Relaxed structures: MgS0.375Te0.625/ZnTe on GaSb(001)

Each layer is strained to the substrate's lattice, and an alloy is one quasirandom cell.

A superlattice of the two layers (Mg24S11Te37Zn24), relaxed in r2SCAN:
96
Lattice="8.6394 0 0 0 8.6394 0 0 0 36.7118" pbc="T T T"
Mg 0.205 0.001 0.933
Mg 4.122 0.043 0.87
Mg 0.205 4.319 0.933
Mg 4.122 4.279 0.87
S 2.194 0.033 2.419
Te 6.454 0.041 2.359
S 2.194 4.288 2.419
Te 6.454 4.281 2.359
Mg 2.311 6.48 3.686
Mg 2.173 2.161 3.821
Mg 6.31 6.48 3.977
Mg 6.468 2.161 4.109
S 0.062 2.16 5.247
S 4.248 2.16 5.257
Te 0.07 6.48 5.331
S 4.232 6.48 5.27
Mg 4.278 0.007 6.567
Mg 4.277 4.314 6.567
Mg 0.017 0.219 6.771
Mg 0.017 4.101 6.771
Te 2.217 0.066 8.393
Te 6.407 0.072 8.377
Te 2.217 4.253 8.393
Te 6.407 4.251 8.377
Mg 2.147 6.48 9.99
Mg 6.476 6.481 10.026
Mg 2.346 2.16 10.181
Mg 6.271 2.161 10.237
Te 0.034 2.161 11.708
S 4.264 2.161 11.718
Te 0.026 6.481 11.74
Te 4.28 6.48 11.727
Mg 4.14 0.196 13.229
Mg 4.14 4.125 13.229
Mg 0.191 0.015 13.451
Mg 0.191 4.307 13.451
S 2.245 0.067 14.827
Te 6.413 0.073 14.815
Te 6.413 4.249 14.815
S 2.245 4.253 14.827
Mg 2.396 6.48 16.043
Mg 2.199 2.16 16.26
Mg 6.254 6.48 16.384
Mg 6.47 2.161 16.601
Te 0.091 6.479 17.612
S 0.092 2.159 17.674
S 4.244 2.16 17.715
S 4.222 6.479 17.723
Zn 4.278 0.021 18.916
Zn 4.278 4.297 18.915
Zn 0.06 0.151 18.972
Zn 0.059 4.169 18.973
Te 6.474 0.026 20.429
Te 6.473 4.292 20.43
Te 2.185 0.028 20.526
Te 2.185 4.29 20.526
Zn 6.466 2.159 22.006
Zn 2.16 6.478 22.011
Zn 6.488 6.479 21.954
Zn 2.2 2.159 22.079
Te 4.34 6.48 23.529
Te 8.63 6.48 23.534
Te 4.35 2.161 23.598
Te 8.635 2.16 23.553
Zn 0 4.326 25.094
Zn 4.339 4.342 25.103
Zn 0 8.635 25.093
Zn 4.339 8.619 25.103
Te 2.166 4.325 26.635
Te 6.489 4.326 26.644
Te 2.166 8.636 26.635
Te 6.489 8.635 26.643
Zn 2.162 2.161 28.186
Zn 6.48 2.161 28.181
Zn 2.163 6.481 28.189
Zn 6.48 6.481 28.186
Te 4.329 2.161 29.726
Te 8.633 2.161 29.721
Te 4.329 6.481 29.728
Te 8.633 6.481 29.716
Zn 4.343 0.002 31.275
Zn 4.343 4.321 31.275
Zn 8.619 4.329 31.258
Zn 8.619 8.633 31.258
Te 2.154 4.328 32.762
Te 6.488 4.326 32.84
Te 2.154 8.634 32.762
Te 6.488 8.635 32.84
Zn 2.142 2.161 34.274
Zn 2.158 6.481 34.302
Zn 6.508 2.161 34.387
Zn 6.481 6.481 34.41
Te 4.273 2.161 35.824
Te 0.06 2.161 35.895
Te 0.053 6.48 35.902
Te 4.268 6.48 35.89
